Relaxed structures from a DFT study of the reaction Si3H8(g) → SiH(SiH3)2* + H* (dissociative adsorption) at the two atoms of one dimer (bare Ge and bare Ge) on clean Ge(001)-2×1

They can include metastable forms and reference structures, such as a clean host or a free molecule. Learned potentials proposed many of the starting structures, and made any amorphous part.

A slab (Ge112H40Si3), relaxed in r2SCAN+rVV10 with the first 64 atoms held:
155
Lattice="16.001 0 0 0 16.001 0 0 0 27.5" pbc="T T F"
H 2 0.829 6
H 6 0.829 6
H 10.001 0.829 6
H 14.001 0.829 6
H 2 3.171 6
H 6 3.171 6
H 10.001 3.171 6
H 14.001 3.171 6
H 2 4.829 6
H 6 4.829 6
H 10.001 4.829 6
H 14.001 4.829 6
H 2 7.171 6
H 6 7.171 6
H 10.001 7.171 6
H 14.001 7.171 6
H 2 8.83 6
H 6 8.83 6
H 10.001 8.83 6
H 14.001 8.83 6
H 2 11.172 6
H 6 11.172 6
H 10.001 11.172 6
H 14.001 11.172 6
H 2 12.83 6
H 6 12.83 6
H 10.001 12.83 6
H 14.001 12.83 6
H 2 15.172 6
H 6 15.172 6
H 10.001 15.172 6
H 14.001 15.172 6
Ge 2 2 7
Ge 6 2 7
Ge 10.001 2 7
Ge 14.001 2 7
Ge 2 6 7
Ge 6 6 7
Ge 10.001 6 7
Ge 14.001 6 7
Ge 2 10.001 7
Ge 6 10.001 7
Ge 10.001 10.001 7
Ge 14.001 10.001 7
Ge 2 14.001 7
Ge 6 14.001 7
Ge 10.001 14.001 7
Ge 14.001 14.001 7
Ge 0 2 8.414
Ge 4 2 8.414
Ge 8.001 2 8.414
Ge 12.001 2 8.414
Ge 0 6 8.414
Ge 4 6 8.414
Ge 8.001 6 8.414
Ge 12.001 6 8.414
Ge 0 10.001 8.414
Ge 4 10.001 8.414
Ge 8.001 10.001 8.414
Ge 12.001 10.001 8.414
Ge 0 14.001 8.414
Ge 4 14.001 8.414
Ge 8.001 14.001 8.414
Ge 12.001 14.001 8.414
Ge 4.066 0 9.825
Ge 7.992 0 9.824
Ge 12.064 0 9.824
Ge 15.99 0 9.829
Ge 4.016 4 9.825
Ge 7.947 4 9.825
Ge 12.016 3.997 9.821
Ge 15.933 4 9.825
Ge 4.061 8 9.822
Ge 7.988 8.001 9.822
Ge 12.058 8 9.822
Ge 15.971 8.001 9.818
Ge 4.016 12 9.826
Ge 7.947 12.001 9.825
Ge 12.017 12.003 9.822
Ge 15.933 12.001 9.825
Ge 10.035 0.001 11.149
Ge 1.965 3.998 11.141
Ge 9.981 3.998 11.148
Ge 2.016 8.002 11.123
Ge 10.031 8.001 11.143
Ge 1.965 12.002 11.142
Ge 9.981 12.001 11.148
Ge 2.038 0 11.151
Ge 6.034 0 11.329
Ge 14.03 0 11.333
Ge 5.976 3.999 11.324
Ge 13.965 4.003 11.335
Ge 6.029 8.001 11.325
Ge 14.02 8 11.333
Ge 5.976 12.002 11.325
Ge 13.967 11.998 11.336
Ge 2 2.005 12.542
Ge 10.002 1.999 12.54
Ge 1.979 6.011 12.513
Ge 9.998 5.997 12.52
Ge 1.98 9.991 12.516
Ge 9.998 10.004 12.524
Ge 1.999 13.996 12.542
Ge 10.003 14.003 12.536
Ge 6.007 2.001 12.787
Ge 13.992 2 12.794
Ge 6.012 5.997 12.781
Ge 13.971 6.004 12.801
Ge 6.013 10.004 12.781
Ge 13.973 9.996 12.8
Ge 6.007 14 12.789
Ge 13.992 14.001 12.797
Ge 3.924 1.871 14.131
Ge 11.909 1.871 14.141
Ge 0.081 2.128 14.132
Ge 8.086 2.129 14.133
Ge 0.074 5.861 14.123
Ge 8.119 5.882 14.083
Ge 3.899 6.109 14.075
Ge 11.882 6.15 14.145
Ge 11.884 9.85 14.148
Ge 3.9 9.893 14.077
Ge 0.074 10.136 14.125
Ge 8.117 10.117 14.088
Ge 0.081 13.873 14.134
Ge 8.088 13.868 14.131
Ge 3.923 14.133 14.131
Ge 11.907 14.129 14.139
Ge 0.987 0.001 14.917
Ge 3.01 3.994 14.914
Ge 10.999 4.005 14.904
Ge 0.939 7.997 14.928
Ge 3.012 12.009 14.916
Ge 10.998 11.995 14.905
Ge 8.984 15.999 14.922
Ge 8.893 7.998 15.096
H 6.054 7.997 15.245
Ge 3.361 7.999 15.646
Ge 3.379 0.002 15.74
Ge 0.618 3.999 15.748
Ge 8.615 4.021 15.717
Ge 0.62 11.999 15.75
Ge 8.615 11.98 15.719
Ge 11.374 -0.001 15.752
Ge 11.386 7.999 15.825
Si 6.297 7.99 16.705
H 7.913 7.994 16.665
H 5.437 4.935 16.795
H 5.393 11.031 16.833
Si 5.766 5.983 17.798
Si 5.759 9.982 17.821
H 6.913 5.532 18.624
H 6.912 10.445 18.633
H 4.59 6.23 18.669
H 4.601 9.709 18.708

A slab (Ge112H40Si3), relaxed in r2SCAN+rVV10 with the first 64 atoms held:
155
Lattice="16.001 0 0 0 16.001 0 0 0 27.5" pbc="T T F"
H 2 0.829 6
H 6 0.829 6
H 10.001 0.829 6
H 14.001 0.829 6
H 2 3.171 6
H 6 3.171 6
H 10.001 3.171 6
H 14.001 3.171 6
H 2 4.829 6
H 6 4.829 6
H 10.001 4.829 6
H 14.001 4.829 6
H 2 7.171 6
H 6 7.171 6
H 10.001 7.171 6
H 14.001 7.171 6
H 2 8.83 6
H 6 8.83 6
H 10.001 8.83 6
H 14.001 8.83 6
H 2 11.172 6
H 6 11.172 6
H 10.001 11.172 6
H 14.001 11.172 6
H 2 12.83 6
H 6 12.83 6
H 10.001 12.83 6
H 14.001 12.83 6
H 2 15.172 6
H 6 15.172 6
H 10.001 15.172 6
H 14.001 15.172 6
Ge 2 2 7
Ge 6 2 7
Ge 10.001 2 7
Ge 14.001 2 7
Ge 2 6 7
Ge 6 6 7
Ge 10.001 6 7
Ge 14.001 6 7
Ge 2 10.001 7
Ge 6 10.001 7
Ge 10.001 10.001 7
Ge 14.001 10.001 7
Ge 2 14.001 7
Ge 6 14.001 7
Ge 10.001 14.001 7
Ge 14.001 14.001 7
Ge 0 2 8.414
Ge 4 2 8.414
Ge 8.001 2 8.414
Ge 12.001 2 8.414
Ge 0 6 8.414
Ge 4 6 8.414
Ge 8.001 6 8.414
Ge 12.001 6 8.414
Ge 0 10.001 8.414
Ge 4 10.001 8.414
Ge 8.001 10.001 8.414
Ge 12.001 10.001 8.414
Ge 0 14.001 8.414
Ge 4 14.001 8.414
Ge 8.001 14.001 8.414
Ge 12.001 14.001 8.414
Ge 4.065 0 9.825
Ge 7.989 0 9.825
Ge 12.064 0 9.825
Ge 15.99 0 9.826
Ge 4.014 4 9.825
Ge 7.942 4 9.825
Ge 12.015 3.998 9.824
Ge 15.936 4 9.824
Ge 4.062 8 9.823
Ge 7.988 8.001 9.823
Ge 12.061 8 9.823
Ge 15.981 8.001 9.819
Ge 4.014 12.001 9.825
Ge 7.942 12.001 9.825
Ge 12.016 12.002 9.824
Ge 15.936 12.002 9.824
Ge 2.035 0 11.148
Ge 10.033 -0.001 11.149
Ge 1.966 3.997 11.142
Ge 9.974 3.997 11.148
Ge 2.023 8.001 11.132
Ge 10.031 7.999 11.145
Ge 1.966 12.003 11.143
Ge 9.975 12 11.147
Ge 6.034 0 11.332
Ge 14.032 0 11.33
Ge 5.973 4 11.328
Ge 13.97 4.003 11.332
Ge 6.03 8.001 11.327
Ge 14.028 8.001 11.328
Ge 5.973 12.002 11.328
Ge 13.97 12 11.332
Ge 2.002 2.001 12.539
Ge 10.001 1.998 12.54
Ge 1.991 6.004 12.519
Ge 9.995 5.997 12.53
Ge 1.991 9.997 12.522
Ge 9.994 10.002 12.53
Ge 2.002 13.999 12.537
Ge 10.001 13.999 12.537
Ge 6.003 2.002 12.792
Ge 14 2 12.791
Ge 6.002 6 12.786
Ge 13.991 6.005 12.793
Ge 6.002 10.002 12.785
Ge 13.99 9.997 12.792
Ge 6.004 14 12.793
Ge 14.001 14.002 12.793
Ge 3.918 1.875 14.133
Ge 11.915 1.873 14.133
Ge 0.086 2.129 14.131
Ge 8.086 2.132 14.137
Ge 0.086 5.872 14.122
Ge 8.098 5.873 14.106
Ge 3.904 6.127 14.1
Ge 11.902 6.146 14.131
Ge 3.905 9.878 14.102
Ge 11.902 9.86 14.131
Ge 0.084 10.13 14.124
Ge 8.096 10.128 14.106
Ge 0.089 13.872 14.13
Ge 8.09 13.871 14.134
Ge 3.918 14.13 14.133
Ge 11.914 14.133 14.132
Ge 0.988 0 14.919
Ge 8.988 0.002 14.922
Ge 3.016 4.004 14.915
Ge 11.017 4.008 14.903
Ge 0.983 8.001 14.916
Ge 3.015 12.001 14.915
Ge 11.018 11.998 14.902
Ge 8.927 8.002 15.012
Ge 3.38 0.002 15.743
Ge 11.379 0.002 15.745
Ge 0.626 4.004 15.739
Ge 8.634 4.017 15.728
Ge 3.389 8.002 15.704
Ge 0.625 11.998 15.739
Ge 8.633 11.986 15.727
Ge 11.383 8.003 15.777
H 5.663 5.554 16.531
H 5.671 10.451 16.529
H 8.063 8.001 16.745
Si 5.902 6 17.927
Si 5.904 10.005 17.926
Si 7.127 8.002 17.969
H 4.599 6.229 18.602
H 4.598 9.776 18.596
H 6.66 4.953 18.657
H 6.661 11.05 18.658
H 8.08 8.002 19.111

A slab (Ge112H40Si3), relaxed in r2SCAN+rVV10 with the first 64 atoms held:
155
Lattice="16.001 0 0 0 16.001 0 0 0 27.5" pbc="T T F"
H 2 0.829 6
H 6 0.829 6
H 10.001 0.829 6
H 14.001 0.829 6
H 2 3.171 6
H 6 3.171 6
H 10.001 3.171 6
H 14.001 3.171 6
H 2 4.829 6
H 6 4.829 6
H 10.001 4.829 6
H 14.001 4.829 6
H 2 7.171 6
H 6 7.171 6
H 10.001 7.171 6
H 14.001 7.171 6
H 2 8.83 6
H 6 8.83 6
H 10.001 8.83 6
H 14.001 8.83 6
H 2 11.172 6
H 6 11.172 6
H 10.001 11.172 6
H 14.001 11.172 6
H 2 12.83 6
H 6 12.83 6
H 10.001 12.83 6
H 14.001 12.83 6
H 2 15.172 6
H 6 15.172 6
H 10.001 15.172 6
H 14.001 15.172 6
Ge 2 2 7
Ge 6 2 7
Ge 10.001 2 7
Ge 14.001 2 7
Ge 2 6 7
Ge 6 6 7
Ge 10.001 6 7
Ge 14.001 6 7
Ge 2 10.001 7
Ge 6 10.001 7
Ge 10.001 10.001 7
Ge 14.001 10.001 7
Ge 2 14.001 7
Ge 6 14.001 7
Ge 10.001 14.001 7
Ge 14.001 14.001 7
Ge 0 2 8.414
Ge 4 2 8.414
Ge 8.001 2 8.414
Ge 12.001 2 8.414
Ge 0 6 8.414
Ge 4 6 8.414
Ge 8.001 6 8.414
Ge 12.001 6 8.414
Ge 0 10.001 8.414
Ge 4 10.001 8.414
Ge 8.001 10.001 8.414
Ge 12.001 10.001 8.414
Ge 0 14.001 8.414
Ge 4 14.001 8.414
Ge 8.001 14.001 8.414
Ge 12.001 14.001 8.414
Ge 4.063 0 9.823
Ge 7.989 0 9.826
Ge 12.063 -0.001 9.825
Ge 15.988 0 9.825
Ge 4.013 4 9.826
Ge 7.939 4.001 9.826
Ge 12.011 4 9.826
Ge 15.936 4 9.823
Ge 4.062 7.999 9.824
Ge 7.987 8.001 9.824
Ge 12.061 7.999 9.823
Ge 15.984 7.999 9.822
Ge 4.014 12.001 9.824
Ge 7.942 12.001 9.825
Ge 12.021 12.004 9.82
Ge 15.938 12.001 9.824
Ge 1.966 3.997 11.144
Ge 2.028 7.996 11.139
Ge 10.031 8.003 11.145
Ge 1.968 11.998 11.144
Ge 9.981 12.008 11.139
Ge 2.033 15.998 11.146
Ge 10.032 0.002 11.15
Ge 9.968 4.005 11.151
Ge 6.03 0.002 11.329
Ge 14.031 0 11.33
Ge 5.971 4.002 11.331
Ge 13.969 4 11.329
Ge 6.03 8 11.328
Ge 14.029 8 11.327
Ge 5.971 12.001 11.327
Ge 13.972 12 11.331
Ge 1.999 1.997 12.535
Ge 10 2.002 12.541
Ge 1.996 5.998 12.531
Ge 9.987 6.006 12.538
Ge 1.996 9.994 12.526
Ge 10.006 10.014 12.518
Ge 2.002 13.996 12.535
Ge 10.002 14 12.539
Ge 5.999 2.002 12.792
Ge 13.998 2 12.791
Ge 6.001 6.002 12.795
Ge 13.993 6 12.789
Ge 6 10.001 12.785
Ge 13.996 9.998 12.79
Ge 5.997 14.002 12.787
Ge 14.003 14.001 12.792
Ge 3.912 1.872 14.13
Ge 11.913 1.871 14.136
Ge 0.084 2.126 14.128
Ge 8.084 2.133 14.134
Ge 0.083 5.87 14.125
Ge 8.091 5.873 14.128
Ge 3.91 6.128 14.124
Ge 11.903 6.129 14.122
Ge 3.906 9.872 14.112
Ge 11.908 9.86 14.127
Ge 0.087 10.126 14.124
Ge 8.109 10.133 14.079
Ge 0.09 13.869 14.129
Ge 8.08 13.878 14.125
Ge 3.915 14.129 14.133
Ge 11.918 14.131 14.132
Ge 8.985 0.003 14.919
Ge 3.01 4.001 14.916
Ge 11.006 4.001 14.907
Ge 0.984 7.997 14.916
Ge 3.014 11.998 14.914
Ge 11.031 11.997 14.905
Ge 0.987 15.999 14.917
Ge 8.936 8.014 15.01
Ge 3.378 0.001 15.742
Ge 11.377 -0.001 15.745
Ge 0.619 3.999 15.739
Ge 8.623 4.007 15.74
Ge 3.381 8.004 15.731
Ge 0.626 11.997 15.737
Ge 8.633 11.992 15.699
Ge 11.39 7.99 15.753
H 5.764 10.679 16.412
H 8.038 8.153 16.731
H 10.722 10.43 17.477
Si 6.079 10.412 17.838
Si 7.904 8.948 18.049
H 4.886 9.811 18.489
H 6.424 11.685 18.518
Si 9.94 9.953 18.645
H 7.596 7.863 19.021
H 10.758 8.993 19.428
H 9.592 11.117 19.502
